Relaxed point defects in Y2CuGe3 (Fmmm)

Each is one defect in a periodic cell, named by the atoms that it adds and removes. Nearby atoms may have rearranged, and its site needn't be the most stable one. Unless it was free, the lattice is the bulk crystal's, which may come from another functional.

Co in place of one Y atom (CoCu10Ge30Y19, net moment 1.8 μB), relaxed in r2SCAN:
60
Lattice="-8.1526 4.1081 7.1097 -4.0763 -8.2162 -7.1097 8.1526 -24.6486 -14.2194" pbc="T T T"
Y 2.072 -26.722 -17.751
Cu 0.03 -28.79 -16.6
Ge 0.015 -26.803 -15.483
Ge 4.058 -26.624 -15.4
Y -1.977 -24.665 -14.245
Y 6.184 -24.662 -14.179
Y 1.967 -24.633 -14.184
Ge -4.213 -26.614 -13.025
Ge 4.078 -22.694 -12.979
Ge 0.007 -22.559 -12.961
Cu -3.855 -24.701 -11.8
Cu -0.019 -20.554 -11.843
Ge 4.092 -20.546 -11.783
Ge -0.167 -24.711 -11.719
Y 2.046 -18.485 -10.67
Y -2.038 -22.567 -10.623
Y 2.023 -22.615 -10.636
Y -2.052 -18.476 -10.633
Y -2.08 -14.373 -10.63
Cu -4.068 -20.544 -9.45
Ge -0.005 -20.547 -9.536
Ge -4.096 -16.424 -9.499
Cu -0.017 -16.409 -9.476
Ge 4.085 -16.427 -9.54
Ge -4.05 -18.569 -8.293
Ge 0.018 -18.395 -8.349
Ge -0.033 -14.456 -8.292
Ge -4.26 -14.296 -8.313
Ge 4.097 -14.288 -8.296
Y -6.058 -16.441 -7.062
Y -2.099 -16.412 -7.1
Y -6.173 -12.316 -7.059
Y -1.977 -12.325 -7.077
Y 1.979 -12.319 -7.078
Ge -8.179 -14.461 -5.875
Ge 0.008 -14.495 -5.851
Ge -4.027 -14.29 -5.881
Ge -4.097 -10.291 -5.841
Ge -0.008 -10.156 -5.849
Co -2.025 -6.047 -4.85
Ge -8.164 -12.318 -4.661
Cu -4.04 -12.304 -4.738
Ge 0.009 -12.327 -4.656
Cu -0.155 -8.162 -4.69
Ge -3.82 -8.129 -4.61
Y -6.098 -10.252 -3.528
Y -2.022 -10.311 -3.51
Y -6.083 -6.168 -3.515
Ge -8.145 -8.217 -2.407
Ge -4.05 -4.117 -2.388
Cu -4.19 -8.213 -2.336
Cu 0.126 -4.105 -2.317
Ge -3.932 -6.245 -1.197
Ge -8.135 -6.086 -1.184
Ge -0.015 -2.137 -1.172
Y -10.238 -4.085 -0.033
Y -6.062 -4.128 0.013
Ge -8.046 -2.14 1.168
Ge -4.098 -1.958 1.245
Cu -4.069 0 2.406

Co in place of one Cu atom (CoCu9Ge30Y20, net moment 0.4 μB), relaxed in r2SCAN:
60
Lattice="-8.1526 4.1081 7.1097 -4.0763 -8.2162 -7.1097 8.1526 -24.6486 -14.2194" pbc="T T T"
Cu -0.021 -28.761 -16.6
Ge 0.004 -26.793 -15.44
Ge 4.072 -26.613 -15.44
Y -1.975 -24.65 -14.223
Y 1.982 -24.643 -14.215
Y 6.173 -24.643 -14.22
Ge -4.061 -26.632 -13.011
Ge 4.096 -22.682 -13.003
Ge 0.011 -22.521 -13.013
Cu 0 -20.54 -11.863
Cu -4.091 -24.67 -11.831
Ge -0.015 -24.651 -11.791
Ge 4.089 -20.539 -11.793
Y -2.04 -22.594 -10.661
Y 2.037 -22.589 -10.667
Y -2.037 -18.492 -10.667
Y 2.04 -18.487 -10.661
Y 6.114 -18.486 -10.665
Ge 0 -20.54 -9.551
Cu -4.055 -20.536 -9.491
Ge -4.002 -16.432 -9.539
Cu 0.005 -16.425 -9.489
Ge 4.074 -16.426 -9.52
Ge -4.113 -18.571 -8.327
Ge -0.007 -18.396 -8.331
Ge 0.022 -14.462 -8.319
Ge -4.098 -14.294 -8.319
Ge 4.073 -14.245 -8.346
Y -6.075 -16.428 -7.147
Y -2.088 -16.432 -7.107
Y -1.988 -12.325 -7.107
Y 1.999 -12.329 -7.147
Ge -8.163 -14.452 -5.903
Ge 0.005 -14.477 -5.881
Ge -4.082 -14.279 -5.881
Ge -4.091 -10.341 -5.901
Ge -0.019 -10.183 -5.893
Ge -8.137 -12.322 -4.682
Cu -4.061 -12.303 -4.722
Ge -0.013 -12.325 -4.684
Cu -0.012 -8.215 -4.731
Ge -4.076 -8.216 -4.632
Y -6.092 -10.218 -3.534
Y -2.063 -10.218 -3.538
Y -6.089 -6.214 -3.538
Y -2.06 -6.214 -3.534
Ge -8.227 -8.217 -2.429
Co -4.076 -8.216 -2.375
Ge -4.074 -4.115 -2.411
Cu -0.005 -4.115 -2.379
Ge -4.073 -6.296 -1.237
Ge -8.116 -6.078 -1.217
Ge 0.007 -2.145 -1.221
Y -10.25 -4.114 0
Y -6.058 -4.113 0.004
Y -2.102 -4.106 -0.003
Ge -8.153 -2.145 1.212
Ge -4.076 -1.963 1.212
Cu -4.064 -0.001 2.379
Y -6.114 -2.054 3.552

Co in place of one Ge atom (CoCu10Ge29Y20, net moment 1.7 μB), relaxed in r2SCAN:
60
Lattice="-8.1526 4.1081 7.1097 -4.0763 -8.2162 -7.1097 8.1526 -24.6486 -14.2194" pbc="T T T"
Cu -0.078 -28.769 -16.589
Ge 4.089 -26.617 -15.455
Ge 0.042 -26.805 -15.437
Y -1.974 -24.65 -14.219
Y 1.984 -24.648 -14.218
Y 6.177 -24.646 -14.216
Ge -4.077 -26.616 -12.983
Ge 4.089 -22.679 -12.996
Ge 0.013 -22.482 -12.998
Cu 0.002 -20.488 -11.852
Cu -4.073 -24.62 -11.84
Ge -0.02 -24.639 -11.794
Ge 4.116 -20.538 -11.776
Y -6.091 -22.587 -10.662
Y -2.039 -22.583 -10.669
Y 2.049 -22.592 -10.666
Y -2.012 -18.496 -10.679
Y 2.03 -18.491 -10.678
Cu -4.067 -20.524 -9.473
Ge 0.008 -20.545 -9.542
Ge -4.018 -16.429 -9.539
Cu 0.015 -16.429 -9.469
Ge 4.058 -16.444 -9.525
Ge -4.078 -18.557 -8.321
Ge 0.011 -18.402 -8.313
Ge -0.018 -14.454 -8.328
Ge -4.159 -14.296 -8.322
Ge 4.078 -14.283 -8.34
Y -6.07 -16.434 -7.111
Y -2.084 -16.43 -7.1
Y -1.984 -12.323 -7.11
Y 2.009 -12.323 -7.118
Ge -8.144 -14.456 -6.036
Ge 0.033 -14.445 -5.903
Ge -4.061 -14.293 -5.885
Ge -4.096 -10.359 -5.901
Ge 0 -10.179 -5.885
Ge -8.148 -12.364 -4.664
Cu -4.053 -12.322 -4.724
Ge -0.007 -12.315 -4.67
Ge -4.068 -8.238 -4.652
Cu -0.024 -8.214 -4.727
Y -6.118 -10.274 -3.551
Y 2.035 -6.163 -3.557
Y -2.044 -10.274 -3.547
Y -6.062 -6.182 -3.508
Y -2.081 -6.179 -3.52
Ge -8.175 -8.216 -2.441
Ge -4.073 -4.145 -2.408
Cu 0.071 -4.12 -2.384
Cu -4.07 -8.168 -2.329
Co -4.076 -6.108 -1.257
Ge -8.089 -6.085 -1.209
Ge -0.006 -2.152 -1.227
Y -10.252 -4.118 0.005
Y -6.032 -4.12 0.013
Y -2.117 -4.112 0.012
Ge -8.163 -2.139 1.22
Ge -4.086 -1.989 1.215
Cu -4.059 -0.011 2.365
